Relaxed surfaces of BaIrTe3 (Pnma)

Miller indices refer to the conventional cell with roughly a = 9.6 Å, b = 4.0 Å, c = 15.5 Å. A slab's termination, or an adsorbate's site, needn't be the most stable one. Unless it was free, the lattice is the bulk crystal's, which may come from another functional.

A (101) slab (8 Ba, 8 Ir and 24 Te atoms), relaxed in r2SCAN:
40
Lattice="4.1679 0 0 0 18.5547 0 0 0 31.6039" pbc="T T F"
Te 3.126 1.678 7.863
Ba 1.042 4.28 8.915
Te 1.042 17.215 8.911
Te 1.042 7.756 9.131
Ir 3.126 0.07 9.995
Ba 3.126 14.806 10.133
Ir 3.126 7.669 10.838
Te 1.042 1.332 11.111
Te 3.126 10.321 11.091
Te 3.126 5.014 11.396
Te 1.042 13.27 12.34
Te 3.126 17.379 12.366
Te 1.042 7.94 12.543
Ir 1.042 10.549 12.761
Ir 1.042 0.12 13.464
Ba 1.042 4.302 13.992
Te 3.126 1.545 14.402
Te 3.126 10.681 14.492
Ba 3.126 14.219 15.007
Te 1.042 16.917 15.557
Te 3.126 6.101 16.047
Ba 1.042 8.799 16.597
Te 1.042 12.336 17.112
Te 1.042 2.918 17.202
Ba 3.126 0.161 17.612
Ir 3.126 4.343 18.14
Ir 3.126 12.468 18.843
Te 3.126 15.078 19.061
Te 1.042 5.638 19.238
Te 3.126 9.748 19.264
Te 1.042 18.003 20.208
Te 3.126 3.131 20.493
Te 1.042 12.697 20.512
Ir 1.042 15.348 20.766
Ba 1.042 8.212 21.471
Ir 1.042 4.393 21.609
Te 3.126 15.262 22.473
Ba 3.126 0.183 22.689
Te 3.126 5.803 22.693
Te 1.042 2.785 23.741
